Relaxed crystal structures

Ti3PtO (I4/mcm), relaxed in r2SCAN:
{"group": "I4/mcm", "cell": {"a": 5.681, "c": 8.417}, "sites": [["Ti", "4a", 0, 0, 0.25], ["Ti", "8h", 0.2077, 0.7077, 0], ["Pt", "4b", 0, 0.5, 0.25], ["O", "4c", 0, 0, 0]]}

Ti2O3 (Immm), relaxed in r2SCAN:
{"group": "Immm", "cell": {"a": 2.961, "b": 3.943, "c": 9.002}, "sites": [["Ti", "4i", 0, 0, 0.1505], ["O", "2b", 0, 0.5, 0.5], ["O", "4j", 0.5, 0, 0.3168]]}

Ti3O5 (C2/m), relaxed in r2SCAN:
{"group": "I2/m", "cell": {"a": 6.752, "b": 4.021, "c": 6.272, "beta": 91.3}, "sites": [["Ti", "2a", 0, 0, 0], ["Ti", "4i", 0.7937, 0, 0.432], ["O", "2b", 0, 0.5, 0], ["O", "4i", 0.2805, 0, 0.8948], ["O", "4i", 0.0718, 0, 0.3065]]}

Ti3O4 (Fd-3m), relaxed in r2SCAN:
{"group": "Fd-3m", "origin": 2, "cell": {"a": 8.511}, "sites": [["Ti", "8a", 0.125, 0.125, 0.125], ["Ti", "16d", 0.5, 0.5, 0.5], ["O", "32e", 0.2521, 0.2521, 0.2521]]}

Ti5O8 (F-43m), relaxed in r2SCAN:
{"group": "F-43m", "cell": {"a": 8.441}, "sites": [["Ti", "4a", 0, 0, 0], ["Ti", "16e", 0.6209, 0.6209, 0.6209], ["O", "16e", 0.3896, 0.3896, 0.3896], ["O", "16e", 0.8694, 0.8694, 0.8694]]}
